Relaxed crystal structures

Ba8Bi4O17 (Cm), relaxed in r2SCAN+rVV10:
{"group": "Cm", "cell": {"a": 19.645, "b": 8.761, "c": 6.246, "beta": 107}, "sites": [["Ba", "2a", 0, 0, 0], ["Ba", "2a", 0.3671, 0, 0.2974], ["Ba", "4b", 0.021, 0.2377, 0.5165], ["Ba", "4b", 0.191, 0.2346, 0.1697], ["Ba", "4b", 0.3301, 0.2533, 0.7817], ["Bi", "2a", 0.18, 0, 0.6527], ["Bi", "2a", 0.5145, 0, 0.0159], ["Bi", "2a", 0.6763, 0, 0.6564], ["Bi", "2a", 0.8418, 0, 0.3302], ["O", "2a", 0.1111, 0, 0.3271], ["O", "2a", 0.0927, 0, 0.7857], ["O", "2a", 0.2663, 0, 0.517], ["O", "2a", 0.2529, 0, 0.9742], ["O", "2a", 0.4571, 0, 0.6794], ["O", "2a", 0.5704, 0, 0.3671], ["O", "2a", 0.6083, 0, 0.9356], ["O", "2a", 0.7397, 0, 0.4246], ["O", "2a", 0.7799, 0, 0.9799], ["O", "2a", 0.89, 0, 0.6779], ["O", "2a", 0.945, 0, 0.3102], ["O", "4b", 0.1767, 0.2428, 0.6557], ["O", "4b", 0.3321, 0.2666, 0.3329], ["O", "4b", 0.4663, 0.1991, 0.07]]}

BaBiBS4 (C2/m), relaxed in r2SCAN+rVV10:
{"group": "C2/m", "cell": {"a": 14.877, "b": 6.237, "c": 7.583, "beta": 101.29}, "sites": [["Ba", "4i", 0.1824, 0, 0.1925], ["Bi", "4i", 0.4575, 0, 0.2425], ["B", "4i", 0.1033, 0, 0.6521], ["S", "4i", 0.034, 0, 0.8204], ["S", "4i", 0.3435, 0, 0.9494], ["S", "8j", 0.1382, 0.25, 0.5664]]}

BaBiO2(NO3) (Cm), relaxed in r2SCAN+rVV10:
{"group": "Cm", "cell": {"a": 5.708, "b": 15.186, "c": 5.962, "beta": 89.42}, "sites": [["Ba", "4b", 0, 0.1514, 0], ["Bi", "4b", 0.009, 0.3155, 0.4986], ["N", "2a", 0.0181, 0, 0.535], ["N", "2a", 0.5408, 0, 0.0332], ["O", "2a", -0.0877, 0, 0.7224], ["O", "2a", 0.719, 0, 0.1548], ["O", "4b", 0.0703, 0.0717, 0.4453], ["O", "4b", 0.2592, 0.25, 0.7224], ["O", "4b", 0.2573, 0.2483, 0.2752], ["O", "4b", 0.4542, 0.0718, -0.0274]]}

Ba2BiTaO6 (C2/m), relaxed in r2SCAN+rVV10:
{"group": "C2/m", "cell": {"a": 10.425, "b": 6.022, "c": 6.095, "beta": 125.32}, "sites": [["Ba", "4i", 0.2489, 0, 0.7445], ["Bi", "2a", 0, 0, 0], ["Ta", "2d", 0, 0.5, 0.5], ["O", "4i", 0.2709, 0, 0.2057], ["O", "8j", 0.0353, 0.2674, 0.3079]]}

Ba2LaBiO6 (C2/m), relaxed in r2SCAN+rVV10:
{"group": "C2/m", "cell": {"a": 10.675, "b": 6.176, "c": 6.255, "beta": 125.15}, "sites": [["Ba", "4i", 0.2475, 0, 0.7395], ["La", "2a", 0, 0, 0], ["Bi", "2d", 0, 0.5, 0.5], ["O", "4i", 0.2659, 0, 0.1879], ["O", "8j", 0.0433, 0.2611, 0.3103]]}

BaBiBS4 (C2/m), relaxed in r2SCAN:
{"group": "C2/m", "cell": {"a": 15.173, "b": 6.269, "c": 7.675, "beta": 101.29}, "sites": [["Ba", "4i", 0.1805, 0, 0.1905], ["Bi", "4i", 0.4516, 0, 0.2419], ["B", "4i", 0.1041, 0, 0.656], ["S", "4i", 0.0348, 0, 0.82], ["S", "4i", 0.3397, 0, 0.9545], ["S", "8j", 0.1395, 0.2477, 0.5708]]}

BaBiO2Cl (Cmcm), relaxed in r2SCAN+rVV10:
{"group": "Cmcm", "cell": {"a": 5.883, "b": 12.851, "c": 5.692}, "sites": [["Ba", "4c", 0, 0.12, 0.25], ["Bi", "4c", 0, 0.4228, 0.25], ["O", "8e", 0.2736, 0, 0], ["Cl", "4c", 0, 0.7532, 0.25]]}

Ba2Bi2O5 (P21/c), relaxed in r2SCAN+rVV10:
{"group": "P2_1/c", "cell": {"a": 7.326, "b": 7.557, "c": 6.041, "beta": 100.03}, "sites": [["Ba", "4e", 0.3663, 0.0772, 0.2262], ["Bi", "4e", 0.1281, 0.6223, 0.2228], ["O", "2a", 0, 0, 0], ["O", "4e", 0.3153, 0.7393, 0.962], ["O", "4e", 0.3091, 0.088, 0.7352]]}

BaBiO(BO3) (Pnma), relaxed in r2SCAN+rVV10:
{"group": "Pnma", "cell": {"a": 8.54, "b": 5.132, "c": 9.626}, "sites": [["Ba", "4c", 0.0062, 0.25, 0.1844], ["Bi", "4c", 0.1926, 0.25, 0.5635], ["B", "4c", 0.2979, 0.25, 0.9412], ["O", "4c", 0.3128, 0.25, 0.0848], ["O", "4c", 0.4259, 0.25, 0.5861], ["O", "8d", 0.2083, 0.5132, 0.3754]]}

Ba2BiSbO6 (R-3), relaxed in r2SCAN+rVV10:
{"group": "R-3", "cell": {"a": 6.061, "c": 14.671}, "sites": [["Ba", "6c", 0, 0, 0.2509], ["Bi", "3a", 0, 0, 0], ["Sb", "3b", 0, 0, 0.5], ["O", "18f", 0.0268, 0.4674, 0.2449]]}

Ba2BiTaO6 (R-3), relaxed in r2SCAN+rVV10:
{"group": "R-3", "cell": {"a": 6.077, "c": 14.649}, "sites": [["Ba", "6c", 0, 0, 0.2511], ["Bi", "3a", 0, 0, 0], ["Ta", "3b", 0, 0, 0.5], ["O", "18f", 0.0298, 0.4608, 0.2447]]}

Ba2BiSbO6 (C2/m), no spin, relaxed in r2SCAN+rVV10:
{"group": "C2/m", "cell": {"a": 10.429, "b": 6.018, "c": 6.077, "beta": 125.34}, "sites": [["Ba", "4i", 0.249, 0, 0.7461], ["Bi", "2a", 0, 0, 0], ["Sb", "2d", 0, 0.5, 0.5], ["O", "4i", 0.269, 0, 0.2134], ["O", "8j", 0.0297, 0.2664, 0.3]]}

BaSrCeBiO6 (P-1), relaxed in r2SCAN+rVV10:
{"group": "P-1", "cell": {"a": 6.067, "b": 6.183, "c": 8.648, "alpha": 89.99, "beta": 89.91, "gamma": 89.8}, "sites": [["Ba", "2i", 0.0063, 0.5339, 0.7525], ["Sr", "2i", 0.4855, 0.0424, 0.7519], ["Ce", "1a", 0, 0, 0], ["Ce", "1h", 0.5, 0.5, 0.5], ["Bi", "1b", 0, 0, 0.5], ["Bi", "1e", 0.5, 0.5, 0], ["O", "2i", 0.0976, 0.0087, 0.2659], ["O", "2i", 0.192, 0.291, 0.9607], ["O", "2i", 0.2097, 0.2693, 0.5412], ["O", "2i", 0.2738, 0.7952, 0.5543], ["O", "2i", 0.2975, 0.8119, 0.9471], ["O", "2i", 0.4251, 0.5472, 0.2626]]}

BaSrLaBiO6 (P-1), relaxed in r2SCAN+rVV10:
{"group": "P-1", "cell": {"a": 6.101, "b": 6.177, "c": 8.672, "alpha": 90.32, "beta": 90.55, "gamma": 89.89}, "sites": [["Ba", "2i", 0.0075, 0.5334, 0.75], ["Sr", "2i", 0.4872, 0.0403, 0.7521], ["La", "1a", 0, 0, 0], ["La", "1h", 0.5, 0.5, 0.5], ["Bi", "1b", 0, 0, 0.5], ["Bi", "1e", 0.5, 0.5, 0], ["O", "2i", 0.1011, 0.0129, 0.2668], ["O", "2i", 0.224, 0.3032, 0.9623], ["O", "2i", 0.1984, 0.2709, 0.5472], ["O", "2i", 0.2732, 0.8035, 0.5553], ["O", "2i", 0.3143, 0.7814, 0.947], ["O", "2i", 0.4232, 0.546, 0.2341]]}

BaSrLuBiO6 (Pc), relaxed in r2SCAN+rVV10:
{"group": "Pc", "cell": {"a": 5.946, "b": 5.963, "c": 10.277, "beta": 125.25}, "sites": [["Ba", "2a", 0, 0.2385, 0], ["Sr", "2a", 0.4875, 0.2848, 0.4996], ["Lu", "2a", 0.7473, 0.246, 0.2503], ["Bi", "2a", 0.2464, 0.2472, 0.7489], ["O", "2a", 0.0146, 0.4773, 0.7807], ["O", "2a", 0.0803, 0.0307, 0.2905], ["O", "2a", 0.4408, 0.4854, 0.2169], ["O", "2a", 0.4842, 0.0391, 0.7077], ["O", "2a", 0.5477, 0.2701, 0.9947], ["O", "2a", 0.9215, 0.2406, 0.505]]}

BaBiO2Br (Cmcm), relaxed in r2SCAN:
{"group": "Cmcm", "cell": {"a": 5.997, "b": 13.488, "c": 5.777}, "sites": [["Ba", "4c", 0, 0.1115, 0.25], ["Bi", "4c", 0, 0.4272, 0.25], ["O", "8e", 0.276, 0, 0], ["Br", "4c", 0, 0.7532, 0.25]]}
